Relaxed structures: Fm-3m Ag(111) on P-3m1 Nd2O2S(0001)

13 cells of Ag(111) on 7 of Nd2O2S(0001), with [4-1-3] along [5-4-10]; the film is strained by +0.6% and +0.6% in the plane and −0.3% along its normal. The learned potential PET-MAD placed the film on the substrate, for up to three pairs of terminations. DFT then relaxed up to 6 Å on each side of the interface, with the rest of the substrate held and the rest of the film rigid, and the same atoms of each slab alone.

The interface (Ag65Nd42O42S21), relaxed in r2SCAN+rVV10:
170
Lattice="-1.9788 10.2821 0 -7.9152 -6.8547 0 0 0 44.8" pbc="T T F"
O -7.92 -4.573 6.939
O -5.941 -1.145 6.939
O -1.983 -1.145 6.939
O -7.92 2.282 6.939
O -3.962 2.282 6.939
O -5.941 5.71 6.939
O -1.983 5.71 6.939
Nd -7.921 -2.288 7.537
Nd -3.963 -2.288 7.537
Nd -5.942 1.14 7.537
Nd -1.984 1.14 7.537
Nd -7.921 4.567 7.537
Nd -3.963 4.567 7.537
Nd -1.984 7.994 7.537
S -5.94 -3.426 9.531
S -7.919 0.002 9.531
S -3.961 0.002 9.531
S -0.004 0.002 9.531
S -5.94 3.429 9.531
S -1.983 3.429 9.531
S -3.961 6.856 9.531
Nd -7.922 -4.573 11.509
Nd -5.943 -1.145 11.509
Nd -1.986 -1.145 11.509
Nd -7.922 2.282 11.509
Nd -3.965 2.282 11.509
Nd -5.943 5.709 11.509
Nd -1.986 5.709 11.509
O -7.915 -2.285 12.182
O -3.958 -2.285 12.182
O -5.936 1.143 12.182
O -1.979 1.143 12.182
O -7.915 4.57 12.182
O -3.958 4.57 12.182
O -1.979 7.997 12.182
O -7.915 -4.57 13.94
O -5.936 -1.142 13.94
O -1.979 -1.142 13.94
O -7.915 2.285 13.94
O -3.958 2.285 13.94
O -5.936 5.712 13.94
O -1.979 5.712 13.94
Nd -7.915 -2.285 14.555
Nd -3.958 -2.285 14.555
Nd -5.936 1.143 14.555
Nd -1.979 1.143 14.555
Nd -7.915 4.57 14.555
Nd -3.958 4.57 14.555
Nd -1.979 7.997 14.555
S -5.936 -3.427 16.465
S -7.915 0 16.465
S -3.958 0 16.465
S 0 0 16.465
S -5.936 3.427 16.465
S -1.979 3.427 16.465
S -3.958 6.855 16.465
Nd -7.915 -4.57 18.375
Nd -5.936 -1.142 18.375
Nd -1.979 -1.142 18.375
Nd -7.915 2.285 18.375
Nd -3.958 2.285 18.375
Nd -5.936 5.712 18.375
Nd -1.979 5.712 18.375
O -7.915 -2.285 18.991
O -3.958 -2.285 18.991
O -5.936 1.143 18.991
O -1.979 1.143 18.991
O -7.915 4.57 18.991
O -3.958 4.57 18.991
O -1.979 7.997 18.991
O -7.915 -4.57 20.748
O -5.936 -1.142 20.748
O -1.979 -1.142 20.748
O -7.915 2.285 20.748
O -3.958 2.285 20.748
O -5.936 5.712 20.748
O -1.979 5.712 20.748
Nd -7.915 -2.285 21.367
Nd -3.958 -2.285 21.364
Nd -5.937 1.142 21.364
Nd -1.979 1.143 21.364
Nd -7.915 4.57 21.364
Nd -3.957 4.569 21.364
Nd -1.978 7.997 21.364
S -5.935 -3.43 23.277
S -7.914 0.004 23.275
S -3.965 0.008 23.267
S -9.885 3.43 23.265
S -5.936 3.425 23.282
S -1.981 3.424 23.278
S -3.959 6.847 23.263
Nd -1.979 -1.144 25.144
Nd -7.911 -4.568 25.205
Nd -5.943 -1.138 25.195
Nd -7.912 2.284 25.194
Nd -3.96 2.288 25.203
Nd -5.942 5.709 25.195
Nd -1.982 5.705 25.196
O -7.914 -2.279 25.727
O -3.943 -2.272 25.732
O -1.975 1.12 25.738
O -1.994 8.003 25.734
O -5.924 1.143 25.772
O -7.921 4.553 25.761
O -3.969 4.585 25.752
Ag -3.506 -1.932 28.102
Ag -1.819 0.523 28.107
Ag -2.52 8.107 28.102
Ag -4.715 0.735 28.218
Ag -8.8 3.664 28.215
Ag -4.216 5.723 28.194
Ag -5.171 -4.282 28.299
Ag -7.565 0.991 28.299
Ag -3.014 3.132 28.31
Ag -5.908 3.376 28.295
Ag -8.052 -3.987 28.372
Ag -6.382 -1.658 28.36
Ag -1.317 5.475 28.354
Ag -1.937 -1.19 30.43
Ag -8.954 1.978 30.544
Ag -5.573 6.72 30.536
Ag -6.491 -3.322 30.629
Ag -4.791 -0.934 30.555
Ag -7.71 -0.654 30.625
Ag -0.283 1.148 30.566
Ag -3.151 1.428 30.554
Ag -6.03 1.705 30.597
Ag -1.49 3.817 30.635
Ag -4.375 4.093 30.598
Ag -7.274 4.327 30.595
Ag -2.712 6.485 30.553
Ag -6.648 -4.967 32.9
Ag -4.974 -2.595 32.9
Ag -7.866 -2.331 32.9
Ag -3.3 -0.222 32.9
Ag -6.192 0.042 32.9
Ag -9.084 0.305 32.9
Ag -1.625 2.151 32.9
Ag -4.517 2.415 32.9
Ag -7.41 2.678 32.9
Ag -2.843 4.787 32.9
Ag -5.735 5.051 32.9
Ag -4.061 7.424 32.9
Ag -2.386 9.797 32.9
Ag -5.123 -4.265 35.241
Ag -8.015 -4.001 35.241
Ag -3.448 -1.892 35.241
Ag -6.34 -1.629 35.241
Ag -1.774 0.48 35.241
Ag -4.666 0.744 35.241
Ag -7.558 1.008 35.241
Ag -2.992 3.117 35.241
Ag -5.884 3.381 35.241
Ag -8.776 3.644 35.241
Ag -1.317 5.49 35.241
Ag -4.209 5.753 35.241
Ag -2.535 8.126 35.241
Ag -6.495 -3.297 37.589
Ag -1.929 -1.188 37.589
Ag -4.821 -0.924 37.589
Ag -7.713 -0.66 37.589
Ag -0.254 1.185 37.589
Ag -3.146 1.449 37.589
Ag -6.038 1.712 37.589
Ag -8.931 1.976 37.589
Ag -1.472 3.821 37.589
Ag -4.364 4.085 37.589
Ag -7.256 4.349 37.589
Ag -2.69 6.458 37.589
Ag -5.582 6.722 37.589

The strained slab of Fm-3m Ag(111) alone (Ag65), relaxed in r2SCAN+rVV10:
65
Lattice="-1.9788 10.2821 0 -7.9152 -6.8547 0 0 0 22.4" pbc="T T F"
Ag -5.144 -4.272 6.515
Ag -8.04 -4.01 6.514
Ag -3.47 -1.899 6.514
Ag -6.362 -1.637 6.515
Ag -1.796 0.472 6.514
Ag -4.687 0.737 6.514
Ag -7.579 1.001 6.515
Ag -3.014 3.111 6.514
Ag -5.905 3.374 6.514
Ag -8.796 3.638 6.514
Ag -1.338 5.483 6.514
Ag -4.231 5.746 6.515
Ag -2.557 8.12 6.514
Ag -6.511 -3.307 8.863
Ag -1.945 -1.196 8.863
Ag -4.837 -0.933 8.863
Ag -7.73 -0.669 8.863
Ag -0.271 1.177 8.862
Ag -3.164 1.441 8.863
Ag -6.056 1.703 8.862
Ag -8.948 1.966 8.863
Ag -1.489 3.813 8.862
Ag -4.38 4.076 8.863
Ag -7.272 4.338 8.862
Ag -2.707 6.449 8.863
Ag -5.597 6.712 8.863
Ag -6.665 -4.976 11.198
Ag -4.991 -2.604 11.198
Ag -7.883 -2.34 11.198
Ag -3.316 -0.231 11.198
Ag -6.208 0.033 11.198
Ag -9.1 0.296 11.198
Ag -1.642 2.142 11.198
Ag -4.534 2.406 11.198
Ag -7.426 2.669 11.198
Ag -2.86 4.778 11.198
Ag -5.752 5.042 11.198
Ag -4.077 7.415 11.198
Ag -2.403 9.788 11.198
Ag -5.139 -4.274 13.538
Ag -8.031 -4.011 13.538
Ag -3.465 -1.901 13.538
Ag -6.357 -1.638 13.538
Ag -1.79 0.471 13.538
Ag -4.683 0.735 13.538
Ag -7.575 0.999 13.538
Ag -3.008 3.108 13.538
Ag -5.9 3.372 13.538
Ag -8.792 3.635 13.538
Ag -1.334 5.481 13.538
Ag -4.226 5.744 13.538
Ag -2.551 8.117 13.538
Ag -6.511 -3.306 15.886
Ag -1.945 -1.197 15.886
Ag -4.837 -0.933 15.886
Ag -7.729 -0.669 15.886
Ag -0.271 1.176 15.886
Ag -3.163 1.44 15.886
Ag -6.055 1.703 15.886
Ag -8.947 1.967 15.886
Ag -1.488 3.812 15.886
Ag -4.38 4.076 15.886
Ag -7.273 4.34 15.886
Ag -2.706 6.449 15.886
Ag -5.598 6.713 15.886
